Relaxed structures from a DFT study of these cases:
- interstitial N in Mo3Al (Pm-3n)
- off-center N on Al's site in Mo3Al (Pm-3n)
- off-center N on Mo's site in Mo3Al (Pm-3n)

They can include metastable forms and reference structures, such as a clean host or a free molecule. Learned potentials proposed many of the starting structures, and made any amorphous part.

A periodic cell (Al54Mo162N), relaxed in r2SCAN:
217
Lattice="14.8408 0 0 0 14.8408 0 0 0 14.8408" pbc="T T T"
Al 0.047 0.027 -0.001
Al 9.917 0.008 0
Mo 7.453 1.237 -0.001
Mo 12.355 1.256 0.001
N 1.121 1.993 0.022
Mo 7.415 3.711 0
Mo 12.32 3.742 0.001
Al 4.93 4.927 0
Al 9.869 4.958 0
Al 14.803 5.017 0.001
Mo 2.462 6.188 0
Mo 7.407 6.184 0
Mo 12.339 6.209 0.001
Mo 2.469 8.644 0
Mo 7.425 8.652 0
Mo 12.363 8.676 0
Al 0.001 9.902 0
Al 4.954 9.867 0
Al 9.9 9.899 0
Mo 2.485 11.105 -0.001
Mo 7.432 11.118 0
Mo 12.377 11.145 0
Mo 2.517 13.536 -0.001
Mo 7.474 13.585 0
Mo 12.384 13.622 0.001
Al 5.1 14.758 -0.001
Mo 4.967 2.452 1.237
Mo 9.879 2.484 1.239
Mo 4.937 7.405 1.236
Mo 9.885 7.428 1.239
Mo 14.833 7.435 1.242
Mo 4.97 12.331 1.242
Mo 0.011 12.379 1.233
Mo 9.911 12.371 1.238
Mo 14.661 2.592 1.319
Mo 11.136 0.003 2.478
Mo 13.612 0.03 2.463
Al 2.48 2.467 2.514
Al 7.42 2.471 2.474
Al 12.292 2.493 2.508
Mo 3.7 4.937 2.466
Mo 6.176 4.945 2.475
Mo 1.215 4.957 2.485
Mo 8.643 4.95 2.478
Mo 11.108 4.972 2.482
Mo 13.573 4.976 2.496
Al 2.466 7.417 2.478
Al 7.413 7.419 2.474
Al 12.358 7.441 2.477
Mo 1.238 9.893 2.475
Mo 3.714 9.882 2.475
Mo 6.187 9.886 2.475
Mo 8.66 9.892 2.474
Mo 11.132 9.905 2.475
Mo 13.605 9.904 2.473
Al 2.492 12.352 2.479
Al 7.437 12.359 2.475
Al 12.382 12.381 2.474
Mo 1.254 14.81 2.511
Mo 3.742 14.831 2.462
Mo 6.209 14.828 2.492
Mo 8.672 14.838 2.475
Mo 4.954 2.462 3.713
Mo 9.873 2.478 3.722
Mo 4.941 7.411 3.711
Mo 9.885 7.427 3.713
Mo 14.835 7.431 3.715
Mo 0.009 12.374 3.708
Mo 4.959 12.356 3.713
Mo 9.904 12.369 3.712
Mo 14.826 2.475 3.752
Mo 7.414 3.71 4.948
Al 4.941 4.941 4.946
Mo 2.47 6.183 4.948
Mo 7.414 6.183 4.949
Mo 2.471 8.655 4.949
Mo 7.419 8.655 4.948
Al 0 9.9 4.947
Al 4.948 9.887 4.947
Al 9.894 9.897 4.948
Mo 7.423 11.127 4.949
Mo 12.368 11.136 4.945
Mo 2.474 13.598 4.948
Mo 7.425 13.6 4.949
Mo 12.367 13.606 4.948
Al 9.894 0.001 4.95
Mo 2.477 1.23 4.952
Mo 7.42 1.234 4.951
Mo 12.364 1.24 4.956
Mo 2.47 3.71 4.952
Mo 12.359 3.721 4.962
Al 9.885 4.952 4.951
Al 14.835 4.956 4.955
Mo 12.358 6.193 4.952
Mo 12.365 8.665 4.95
Mo 2.476 11.127 4.95
Al 4.947 14.832 4.951
Al 14.836 14.837 4.956
Mo 4.947 2.47 6.184
Mo 9.888 2.476 6.188
Mo 14.838 2.478 6.195
Mo 4.944 7.415 6.184
Mo 9.889 7.425 6.185
Mo 14.837 7.426 6.185
Mo 0.003 12.367 6.183
Mo 4.95 12.361 6.185
Mo 9.897 12.369 6.185
Mo 8.659 -0.001 7.421
Mo 13.603 -0.001 7.421
Al 2.477 2.471 7.42
Al 7.417 2.473 7.42
Al 12.361 2.473 7.422
Mo 1.236 4.949 7.42
Mo 3.708 4.946 7.42
Mo 6.18 4.945 7.42
Mo 8.651 4.948 7.421
Mo 11.124 4.951 7.421
Mo 13.598 4.951 7.421
Al 2.471 7.42 7.42
Al 7.417 7.42 7.42
Al 12.363 7.425 7.421
Mo 1.237 9.896 7.42
Mo 3.711 9.89 7.42
Mo 6.183 9.893 7.42
Mo 8.657 9.893 7.42
Mo 11.131 9.898 7.421
Mo 13.604 9.896 7.42
Al 2.477 12.366 7.42
Al 7.424 12.365 7.42
Al 12.371 12.368 7.421
Mo 1.24 14.839 7.42
Mo 3.714 14.837 7.42
Mo 6.187 14.837 7.42
Mo 11.131 14.839 7.421
Mo 14.839 2.478 8.646
Mo 4.948 2.47 8.655
Mo 9.888 2.476 8.654
Mo 4.944 7.415 8.657
Mo 9.889 7.425 8.656
Mo 14.837 7.426 8.656
Mo 0.004 12.367 8.657
Mo 4.95 12.361 8.655
Mo 9.898 12.369 8.656
Al 9.895 0.001 9.891
Mo 2.477 1.229 9.887
Mo 7.421 1.234 9.89
Mo 12.366 1.24 9.888
Mo 2.471 3.71 9.888
Mo 7.415 3.71 9.893
Mo 12.36 3.72 9.881
Al 4.941 4.941 9.894
Al 9.886 4.952 9.89
Al 14.836 4.955 9.887
Mo 2.471 6.183 9.893
Mo 7.414 6.183 9.892
Mo 12.359 6.193 9.89
Mo 2.471 8.655 9.892
Mo 7.42 8.655 9.893
Mo 12.366 8.665 9.891
Al 0 9.9 9.894
Al 4.948 9.886 9.893
Al 9.894 9.897 9.893
Mo 2.476 11.126 9.89
Mo 7.424 11.127 9.892
Mo 12.368 11.136 9.896
Mo 2.474 13.598 9.891
Mo 7.426 13.6 9.892
Mo 12.368 13.606 9.893
Al 4.948 14.832 9.888
Al 14.837 14.837 9.885
Mo 4.956 2.462 11.125
Mo 9.876 2.478 11.12
Mo 14.828 2.473 11.089
Mo 4.941 7.411 11.13
Mo 9.885 7.427 11.128
Mo 14.835 7.431 11.126
Mo 0.009 12.373 11.132
Mo 4.96 12.356 11.127
Mo 9.904 12.369 11.129
Al 2.482 2.466 12.322
Al 12.302 2.493 12.338
Mo 13.574 4.974 12.347
Mo 1.255 14.809 12.329
Mo 6.211 14.828 12.347
Mo 11.138 0.004 12.364
Mo 13.614 0.03 12.379
Al 7.422 2.47 12.366
Mo 3.701 4.937 12.374
Mo 6.177 4.945 12.365
Mo 1.216 4.956 12.358
Mo 8.644 4.95 12.363
Mo 11.109 4.97 12.36
Al 2.466 7.417 12.363
Al 7.413 7.419 12.366
Al 12.358 7.44 12.365
Mo 1.238 9.893 12.366
Mo 3.714 9.881 12.366
Mo 6.187 9.886 12.365
Mo 8.66 9.892 12.366
Mo 11.133 9.904 12.366
Mo 13.605 9.904 12.367
Al 2.492 12.352 12.361
Al 7.437 12.359 12.365
Al 12.382 12.381 12.368
Mo 3.744 14.83 12.376
Mo 8.673 14.838 12.365
Mo 14.68 2.592 13.527
Mo 4.969 2.454 13.601
Mo 9.881 2.484 13.602
Mo 4.937 7.405 13.604
Mo 9.886 7.428 13.602
Mo 14.834 7.435 13.599
Mo 4.97 12.33 13.598
Mo 0.012 12.378 13.607
Mo 9.911 12.371 13.603
Mo 2.784 1.094 14.833
Mo 2.441 3.681 14.836

A periodic cell (Al54Mo162N), relaxed in r2SCAN:
217
Lattice="14.8408 0 0 0 14.8408 0 0 0 14.8408" pbc="T T T"
Mo 2.443 3.701 0.011
Mo 7.41 3.709 0
Al 4.933 4.932 0
Mo 7.41 6.182 -0.001
Mo 7.422 8.654 -0.001
Al 0.003 9.893 -0.001
Al 9.895 9.901 -0.001
Mo 2.484 13.571 0.01
Mo 7.433 13.6 -0.001
Mo 12.377 13.613 0.007
Mo 4.936 2.462 1.24
Mo 9.879 2.481 1.231
Mo 14.722 2.644 1.157
Mo 4.943 7.403 1.236
Mo 9.886 7.429 1.234
Mo 14.83 7.434 1.235
Mo 0.021 12.346 1.235
Mo 4.984 12.344 1.231
Mo 9.909 12.377 1.237
Mo 8.67 0.005 2.473
Mo 11.126 0.012 2.473
Mo 13.633 0.033 2.473
N 0.481 1.353 2.473
Al 2.447 2.427 2.473
Al 7.413 2.472 2.473
Al 12.297 2.512 2.473
Mo 3.693 4.93 2.473
Mo 6.17 4.937 2.473
Mo 1.217 4.959 2.473
Mo 8.638 4.951 2.473
Mo 11.105 4.975 2.473
Mo 13.572 4.994 2.473
Al 2.465 7.397 2.473
Al 7.415 7.415 2.473
Al 12.356 7.445 2.473
Mo 3.73 9.84 2.473
Mo 1.237 9.861 2.473
Mo 6.196 9.883 2.473
Mo 8.662 9.889 2.473
Mo 11.13 9.907 2.473
Mo 13.603 9.899 2.473
Al 2.556 12.214 2.473
Al 7.448 12.361 2.473
Al 12.387 12.384 2.473
Mo 1.379 14.53 2.473
Mo 3.778 14.797 2.473
Mo 6.209 14.829 2.473
Mo 4.936 2.462 3.707
Mo 9.879 2.481 3.715
Mo 4.943 7.403 3.711
Mo 9.886 7.429 3.713
Mo 14.83 7.434 3.712
Mo 0.021 12.346 3.712
Mo 4.984 12.344 3.716
Mo 9.909 12.377 3.71
Mo 14.722 2.644 3.79
Mo 7.421 1.236 4.948
Mo 2.443 3.701 4.936
Mo 7.41 3.709 4.947
Al 4.933 4.932 4.947
Al 9.874 4.956 4.95
Mo 7.41 6.182 4.948
Mo 2.477 8.642 4.949
Mo 7.422 8.654 4.948
Al 0.003 9.893 4.948
Al 4.955 9.877 4.949
Al 9.895 9.901 4.948
Mo 7.428 11.127 4.949
Mo 12.369 11.138 4.949
Mo 2.484 13.571 4.937
Mo 7.433 13.6 4.948
Mo 12.377 13.613 4.94
Al 9.897 0.007 4.951
Mo 2.505 1.219 4.985
Mo 12.358 1.258 4.957
Mo 12.339 3.741 4.968
Al 14.821 5.017 4.979
Mo 2.47 6.177 4.951
Mo 12.343 6.206 4.955
Mo 12.364 8.671 4.951
Mo 2.486 11.104 4.966
Al 0.007 14.833 4.99
Al 4.962 14.822 4.953
Mo 0 2.488 6.225
Mo 4.94 2.464 6.182
Mo 9.883 2.479 6.189
Mo 4.946 7.41 6.185
Mo 9.887 7.429 6.186
Mo 14.837 7.44 6.195
Mo 0.011 12.36 6.188
Mo 4.958 12.355 6.187
Mo 9.903 12.373 6.184
Mo 3.716 -0.001 7.422
Mo 8.659 0.002 7.422
Mo 11.131 0.003 7.421
Mo 13.604 0.003 7.426
Al 2.477 2.477 7.429
Al 7.414 2.474 7.42
Al 12.359 2.478 7.428
Mo 1.233 4.949 7.428
Mo 3.708 4.947 7.421
Mo 6.178 4.946 7.419
Mo 8.65 4.949 7.423
Mo 11.121 4.955 7.425
Mo 13.594 4.954 7.434
Al 2.472 7.419 7.423
Al 7.417 7.42 7.422
Al 12.362 7.428 7.425
Mo 1.24 9.893 7.425
Mo 3.714 9.889 7.422
Mo 6.187 9.891 7.422
Mo 8.659 9.895 7.421
Mo 11.132 9.9 7.422
Mo 13.604 9.899 7.422
Al 2.482 12.367 7.425
Al 7.428 12.366 7.421
Al 12.373 12.373 7.42
Mo 1.244 14.837 7.426
Mo 6.188 14.838 7.424
Mo 4.947 2.47 8.657
Mo 9.888 2.477 8.658
Mo 14.837 2.476 8.669
Mo 4.946 7.417 8.658
Mo 9.889 7.426 8.658
Mo 14.838 7.426 8.661
Mo 0.004 12.367 8.659
Mo 4.953 12.364 8.659
Mo 9.899 12.37 8.657
Al 9.894 0.003 9.894
Mo 2.476 1.234 9.894
Mo 7.418 1.237 9.894
Mo 12.366 1.238 9.894
Mo 2.475 3.711 9.894
Mo 7.419 3.71 9.894
Mo 12.363 3.716 9.894
Al 4.946 4.943 9.894
Al 0 4.953 9.894
Al 9.89 4.951 9.894
Mo 2.475 6.183 9.894
Mo 7.416 6.183 9.894
Mo 12.364 6.19 9.894
Mo 2.474 8.655 9.894
Mo 7.421 8.658 9.894
Mo 12.366 8.663 9.894
Al 0.001 9.897 9.894
Al 4.949 9.89 9.894
Al 9.894 9.897 9.894
Mo 2.477 11.127 9.894
Mo 7.421 11.131 9.894
Mo 12.369 11.134 9.894
Mo 2.477 13.601 9.894
Mo 7.424 13.603 9.894
Mo 12.368 13.607 9.894
Al 0.003 14.837 9.894
Al 4.948 14.837 9.894
Mo 4.947 2.47 11.131
Mo 9.888 2.477 11.129
Mo 14.837 2.476 11.119
Mo 4.946 7.417 11.129
Mo 9.889 7.426 11.13
Mo 14.838 7.426 11.127
Mo 0.004 12.367 11.129
Mo 4.953 12.364 11.129
Mo 9.899 12.37 11.13
Mo 3.716 -0.001 12.365
Mo 8.659 0.002 12.366
Mo 11.131 0.003 12.367
Mo 13.604 0.003 12.362
Al 2.477 2.477 12.359
Al 7.414 2.474 12.367
Al 12.359 2.478 12.36
Mo 1.233 4.949 12.36
Mo 3.708 4.947 12.366
Mo 6.178 4.946 12.369
Mo 8.65 4.949 12.364
Mo 11.121 4.955 12.363
Mo 13.594 4.954 12.353
Al 2.472 7.419 12.364
Al 7.417 7.42 12.366
Al 12.362 7.428 12.363
Mo 1.24 9.893 12.363
Mo 3.714 9.889 12.365
Mo 6.187 9.891 12.365
Mo 8.659 9.895 12.366
Mo 11.132 9.9 12.365
Mo 13.604 9.899 12.366
Al 2.482 12.367 12.363
Al 7.428 12.366 12.367
Al 12.373 12.373 12.368
Mo 1.244 14.837 12.361
Mo 6.188 14.838 12.364
Mo 0 2.488 13.562
Mo 4.94 2.464 13.606
Mo 9.883 2.479 13.599
Mo 4.946 7.41 13.603
Mo 9.887 7.429 13.601
Mo 14.837 7.44 13.593
Mo 0.011 12.36 13.6
Mo 4.958 12.355 13.601
Mo 9.903 12.373 13.603
Al 9.897 0.007 14.837
Mo 2.505 1.219 14.803
Mo 7.421 1.236 14.839
Mo 12.358 1.258 14.83
Mo 12.339 3.741 14.819
Al 9.874 4.956 14.838
Al 14.821 5.017 14.809
Mo 2.47 6.177 14.837
Mo 12.343 6.206 14.833
Mo 2.477 8.642 14.839
Mo 12.364 8.671 14.836
Al 4.955 9.877 14.839
Mo 2.486 11.104 14.821
Mo 7.428 11.127 14.839
Mo 12.369 11.138 14.839
Al 0.007 14.833 14.798
Al 4.962 14.822 14.835

A periodic cell (Al53Mo162N), relaxed in r2SCAN:
216
Lattice="14.8408 0 0 0 14.8408 0 0 0 14.8408" pbc="T T T"
Mo 2.247 1.157 0.018
Mo 7.42 1.226 -0.001
Mo 12.594 1.157 0.018
Mo 2.459 3.699 0.009
Mo 7.42 3.697 -0.001
Mo 12.382 3.699 0.009
Al 4.942 4.942 0.003
Al 9.898 4.942 0.003
Mo 2.474 6.184 0.008
Mo 7.42 6.177 0
Mo 12.367 6.184 0.008
N 0 0.936 0.464
Mo 4.934 2.471 1.235
Mo 9.907 2.471 1.235
Mo 0 7.428 1.241
Mo 4.948 7.42 1.237
Mo 9.892 7.42 1.237
Mo 0 12.373 1.208
Mo 4.944 12.374 1.229
Mo 9.897 12.374 1.229
Mo 0 2.659 1.368
Mo 1.226 0.044 2.377
Mo 13.614 0.044 2.377
Mo 3.702 0.009 2.469
Mo 6.179 0.001 2.461
Mo 8.662 0.001 2.461
Mo 11.139 0.009 2.469
Al 2.486 2.506 2.486
Al 7.42 2.47 2.471
Al 12.355 2.506 2.486
Mo 6.183 4.945 2.474
Mo 8.658 4.945 2.474
Mo 1.246 4.992 2.497
Mo 3.713 4.96 2.481
Mo 11.128 4.96 2.481
Mo 13.595 4.992 2.497
Al 2.477 7.444 2.477
Al 7.42 7.421 2.472
Al 12.364 7.444 2.477
Mo 1.237 9.91 2.467
Mo 3.711 9.904 2.469
Mo 6.184 9.898 2.471
Mo 8.657 9.898 2.471
Mo 11.13 9.904 2.469
Mo 13.604 9.91 2.467
Al 2.467 12.39 2.461
Al 7.42 12.371 2.469
Al 12.374 12.39 2.461
Mo 4.946 2.477 3.711
Mo 9.895 2.477 3.711
Mo 0 7.447 3.719
Mo 4.948 7.423 3.712
Mo 9.893 7.423 3.712
Mo 0 12.376 3.685
Mo 4.943 12.371 3.702
Mo 9.898 12.371 3.702
Mo 0 2.509 3.776
Al 0 0.004 4.903
Al 4.947 0.003 4.94
Al 9.894 0.003 4.94
Mo 2.473 1.242 4.94
Mo 7.42 1.237 4.944
Mo 12.368 1.242 4.94
Mo 7.42 3.71 4.946
Mo 7.42 6.185 4.946
Mo 2.474 8.667 4.95
Mo 7.42 8.659 4.944
Mo 12.367 8.667 4.95
Al 0 9.913 4.942
Al 4.947 9.898 4.943
Al 9.894 9.898 4.943
Mo 2.473 11.139 4.934
Mo 7.42 11.133 4.942
Mo 12.367 11.139 4.934
Mo 2.468 13.613 4.929
Mo 7.42 13.607 4.942
Mo 12.373 13.613 4.929
Mo 2.472 3.722 4.96
Mo 12.369 3.722 4.96
Al 4.949 4.95 4.952
Al 9.892 4.95 4.952
Al 0 4.973 4.965
Mo 2.478 6.194 4.958
Mo 12.363 6.194 4.958
Mo 0 2.479 6.214
Mo 4.948 2.473 6.183
Mo 9.893 2.473 6.183
Mo 0 7.434 6.19
Mo 4.949 7.424 6.185
Mo 9.892 7.424 6.185
Mo 0 12.381 6.169
Mo 4.945 12.371 6.176
Mo 9.895 12.371 6.176
Mo 1.232 -0.001 7.409
Mo 3.708 -0.001 7.412
Mo 6.182 0 7.417
Mo 8.658 0 7.417
Mo 11.133 -0.001 7.412
Mo 13.609 -0.001 7.409
Al 2.478 2.472 7.428
Al 7.42 2.472 7.42
Al 12.363 2.472 7.428
Mo 1.238 4.948 7.431
Mo 3.711 4.947 7.427
Mo 6.184 4.946 7.423
Mo 8.657 4.946 7.423
Mo 11.13 4.947 7.427
Mo 13.603 4.948 7.431
Al 2.475 7.423 7.425
Al 7.42 7.42 7.42
Al 12.366 7.423 7.425
Mo 1.237 9.897 7.416
Mo 3.71 9.897 7.416
Mo 6.184 9.895 7.417
Mo 8.657 9.895 7.417
Mo 11.131 9.897 7.416
Mo 13.604 9.897 7.416
Al 2.471 12.369 7.411
Al 7.42 12.368 7.416
Al 12.369 12.369 7.411
Mo 0 12.36 8.647
Mo 0 2.466 8.668
Mo 4.949 2.47 8.66
Mo 9.892 2.47 8.66
Mo 0 7.418 8.661
Mo 4.948 7.418 8.658
Mo 9.893 7.418 8.658
Mo 4.946 12.365 8.652
Mo 9.895 12.365 8.652
Mo 2.472 1.231 9.895
Mo 7.42 1.231 9.894
Mo 12.369 1.231 9.895
Mo 2.472 3.702 9.905
Mo 7.42 3.705 9.897
Mo 12.369 3.702 9.905
Al 0 4.939 9.9
Al 4.947 4.942 9.898
Al 9.894 4.942 9.898
Mo 2.473 6.177 9.898
Mo 7.42 6.178 9.895
Mo 12.368 6.177 9.898
Mo 2.474 8.652 9.894
Mo 7.42 8.654 9.895
Mo 12.366 8.652 9.894
Al 0 9.885 9.888
Al 4.947 9.891 9.891
Al 9.894 9.891 9.891
Mo 2.473 11.124 9.884
Mo 7.42 11.128 9.891
Mo 12.368 11.124 9.884
Mo 2.472 13.598 9.89
Mo 7.42 13.602 9.892
Mo 12.369 13.598 9.89
Al 0 14.826 9.896
Al 4.945 14.836 9.893
Al 9.896 14.836 9.893
Mo 0 2.461 11.135
Mo 4.939 2.466 11.132
Mo 9.902 2.466 11.132
Mo 0 7.411 11.134
Mo 4.947 7.415 11.132
Mo 9.894 7.415 11.132
Mo 0 12.343 11.124
Mo 4.948 12.363 11.126
Mo 9.893 12.363 11.126
Al 2.463 2.451 12.388
Al 7.42 2.463 12.369
Al 12.378 2.451 12.388
Mo 1.236 4.931 12.372
Mo 3.708 4.931 12.369
Mo 6.182 4.937 12.371
Mo 8.659 4.937 12.371
Mo 11.133 4.931 12.369
Mo 13.604 4.931 12.372
Al 2.474 7.408 12.369
Al 7.42 7.413 12.368
Al 12.367 7.408 12.369
Mo 1.236 9.879 12.36
Mo 3.712 9.883 12.364
Mo 6.184 9.89 12.364
Mo 8.657 9.89 12.364
Mo 11.128 9.883 12.364
Mo 13.605 9.879 12.36
Al 2.472 12.345 12.352
Al 12.368 12.345 12.352
Al 7.42 12.365 12.366
Mo 1.22 14.8 12.364
Mo 3.694 14.829 12.361
Mo 6.178 14.835 12.372
Mo 8.663 14.835 12.372
Mo 11.147 14.829 12.361
Mo 13.621 14.8 12.364
Mo 0 2.419 13.601
Mo 4.932 2.469 13.605
Mo 9.909 2.469 13.605
Mo 0 7.417 13.606
Mo 4.947 7.414 13.605
Mo 9.894 7.414 13.605
Mo 0 12.388 13.604
Mo 4.942 12.37 13.601
Mo 9.898 12.37 13.601
Al 4.892 0.017 14.835
Al 9.948 0.017 14.835
Al 0 4.967 14.822
Mo 2.474 8.657 14.836
Mo 7.42 8.655 14.838
Mo 12.367 8.657 14.836
Al 0 9.906 14.831
Al 4.951 9.893 14.837
Al 9.89 9.893 14.837
Mo 2.48 11.119 14.837
Mo 7.42 11.133 14.839
Mo 12.361 11.119 14.837
Mo 2.459 13.566 14.813
Mo 7.42 13.613 14.836
Mo 12.382 13.566 14.813

A periodic cell (Al54Mo161N), relaxed in r2SCAN:
216
Lattice="14.8408 0 0 0 14.8408 0 0 0 14.8408" pbc="T T T"
Al 4.965 0.003 0
Al 9.915 0 0.009
Mo 7.427 1.236 0.006
Mo 12.395 1.237 0.003
Mo 2.474 3.709 0.006
Mo 7.423 3.709 0.001
Mo 12.372 3.712 0.004
Al 9.896 4.945 0.001
Al 0.002 4.955 0.002
Mo 2.475 6.185 -0.001
Mo 12.367 6.186 0.002
Mo 2.472 8.662 0.003
Mo 7.423 8.657 -0.001
Mo 12.371 8.662 0.003
Al 0.005 9.918 0.012
Al 9.898 9.897 0.005
Mo 7.425 11.132 0.002
Mo 12.381 11.136 0.01
Mo 7.427 13.605 0.004
Mo 12.406 13.616 0.021
Mo 4.93 2.481 1.233
Mo 9.903 2.466 1.239
Mo 14.821 2.501 1.239
Mo 0 7.428 1.237
Mo 4.947 7.42 1.236
Mo 9.893 7.42 1.238
Mo 4.936 12.36 1.23
Mo 9.909 12.374 1.242
Mo 14.832 12.402 1.247
Al 2.43 12.419 2.428
Mo 13.802 14.787 2.439
Mo 3.633 0.019 2.451
Mo 6.13 0.005 2.468
Mo 8.669 -0.001 2.468
Mo 11.176 0.001 2.478
Al 2.423 2.426 2.47
Al 12.38 2.443 2.472
Al 7.411 2.463 2.472
Mo 3.703 4.934 2.471
Mo 6.182 4.944 2.472
Mo 8.654 4.94 2.472
Mo 11.132 4.94 2.475
Mo 13.603 4.945 2.473
Mo 1.238 4.951 2.473
Al 2.473 7.421 2.471
Al 7.419 7.419 2.472
Al 12.364 7.416 2.477
Mo 1.232 9.9 2.49
Mo 3.706 9.901 2.473
Mo 6.178 9.897 2.472
Mo 8.651 9.898 2.473
Mo 11.125 9.896 2.48
Mo 13.596 9.886 2.48
Al 7.41 12.379 2.47
Al 12.368 12.379 2.49
N 0.774 13.841 3.011
Mo 4.926 2.479 3.705
Mo 9.901 2.468 3.707
Mo 14.819 2.533 3.714
Mo 4.944 7.423 3.708
Mo 9.89 7.417 3.711
Mo 14.837 7.413 3.71
Mo 4.914 12.362 3.689
Mo 9.895 12.368 3.712
Mo 14.784 12.232 3.779
Al 0.031 0.024 4.9
Al 9.899 -0.001 4.935
Mo 7.41 1.234 4.935
Mo 12.392 1.229 4.944
Mo 2.468 3.72 4.937
Mo 7.42 3.708 4.942
Mo 12.362 3.705 4.941
Al 4.946 4.948 4.945
Al 9.89 4.943 4.947
Mo 2.471 6.186 4.948
Mo 7.418 6.183 4.947
Mo 12.361 6.178 4.95
Mo 2.473 8.655 4.946
Mo 7.414 8.656 4.945
Al 4.942 9.896 4.945
Mo 2.462 11.125 4.936
Mo 7.409 11.134 4.939
Mo 2.422 13.617 4.879
Mo 7.409 13.607 4.934
Al 4.928 14.835 4.921
Mo 2.506 1.267 4.981
Al 14.836 4.955 4.951
Mo 12.351 8.646 4.957
Al 14.829 9.835 4.986
Al 9.879 9.891 4.95
Mo 12.349 11.115 4.965
Mo 12.379 13.598 4.962
Mo 0.004 2.474 6.183
Mo 4.946 2.471 6.176
Mo 9.896 2.468 6.181
Mo 4.944 7.421 6.183
Mo 9.889 7.417 6.187
Mo 14.836 7.406 6.194
Mo 14.824 12.349 6.217
Mo 4.927 12.374 6.167
Mo 9.887 12.369 6.185
Mo 1.229 0.006 7.411
Mo 6.179 0.002 7.406
Mo 11.133 -0.001 7.414
Mo 13.608 0 7.406
Al 2.474 2.48 7.423
Al 7.422 2.472 7.415
Al 12.369 2.471 7.416
Mo 1.236 4.948 7.421
Mo 3.71 4.949 7.419
Mo 6.184 4.945 7.417
Mo 8.656 4.945 7.419
Mo 11.129 4.943 7.421
Mo 13.603 4.945 7.423
Al 2.472 7.42 7.423
Al 7.417 7.421 7.419
Al 12.363 7.416 7.427
Mo 1.234 9.89 7.435
Mo 3.705 9.896 7.417
Mo 6.179 9.896 7.416
Mo 8.651 9.895 7.423
Mo 11.124 9.889 7.427
Mo 13.596 9.887 7.44
Al 2.468 12.373 7.397
Al 7.411 12.37 7.411
Al 12.357 12.363 7.435
Mo 3.702 14.837 7.399
Mo 8.658 14.839 7.413
Mo 4.943 12.365 8.644
Mo 0.001 2.475 8.652
Mo 4.949 2.474 8.65
Mo 9.895 2.473 8.656
Mo 4.947 7.422 8.656
Mo 9.891 7.419 8.659
Mo 14.839 7.419 8.664
Mo -0.001 12.365 8.67
Mo 9.888 12.367 8.659
Al 4.947 -0.001 9.877
Al 9.896 0.001 9.892
Al 14.838 0.005 9.886
Mo 2.474 1.239 9.881
Mo 7.422 1.236 9.889
Mo 12.367 1.238 9.894
Mo 2.475 3.714 9.892
Mo 7.423 3.71 9.891
Mo 12.37 3.71 9.895
Al 0.001 4.948 9.896
Al 4.949 4.947 9.892
Al 9.895 4.946 9.894
Mo 2.475 6.185 9.895
Mo 7.421 6.183 9.892
Mo 12.367 6.183 9.898
Mo 2.475 8.658 9.895
Mo 7.42 8.658 9.893
Mo 12.367 8.658 9.901
Al 0.002 9.893 9.907
Al 4.948 9.895 9.89
Al 9.894 9.894 9.899
Mo 2.477 11.131 9.886
Mo 7.422 11.132 9.89
Mo 12.368 11.13 9.906
Mo 2.474 13.604 9.878
Mo 7.422 13.605 9.888
Mo 12.368 13.607 9.898
Mo 0.003 2.478 11.13
Mo 4.953 2.472 11.124
Mo 9.898 2.474 11.131
Mo 0 7.421 11.136
Mo 4.948 7.421 11.129
Mo 9.895 7.421 11.133
Mo 0.002 12.371 11.132
Mo 4.955 12.37 11.12
Mo 9.9 12.369 11.133
Mo 1.248 0.005 12.341
Mo 3.719 0.002 12.349
Al 2.484 12.368 12.343
Mo 6.192 0 12.358
Mo 8.666 0.001 12.371
Mo 11.14 0.003 12.371
Mo 13.616 0.003 12.375
Al 2.48 2.477 12.361
Al 7.426 2.473 12.367
Al 12.373 2.475 12.37
Mo 1.239 4.95 12.369
Mo 6.186 4.946 12.368
Mo 8.659 4.946 12.369
Mo 11.133 4.946 12.369
Mo 3.712 4.95 12.365
Mo 13.607 4.95 12.37
Al 2.474 7.425 12.368
Al 7.421 7.421 12.366
Al 12.367 7.424 12.372
Mo 1.241 9.901 12.376
Mo 3.715 9.894 12.365
Mo 6.187 9.895 12.365
Mo 8.661 9.895 12.37
Mo 11.134 9.9 12.376
Mo 13.609 9.898 12.376
Al 7.429 12.368 12.366
Al 12.377 12.374 12.38
Mo 0.009 2.479 13.599
Mo 4.955 2.475 13.597
Mo 9.899 2.471 13.606
Mo 0.001 7.429 13.607
Mo 4.948 7.42 13.602
Mo 9.894 7.421 13.606
Mo 0.025 12.385 13.605
Mo 4.956 12.368 13.594
Mo 9.904 12.371 13.609
Al 0.068 0.033 14.824
Mo 2.517 1.23 14.802
Al 4.948 4.947 14.839
Mo 7.422 6.184 14.839
Al 4.95 9.892 14.837
Mo 2.486 11.135 14.837
Mo 2.534 13.604 14.766
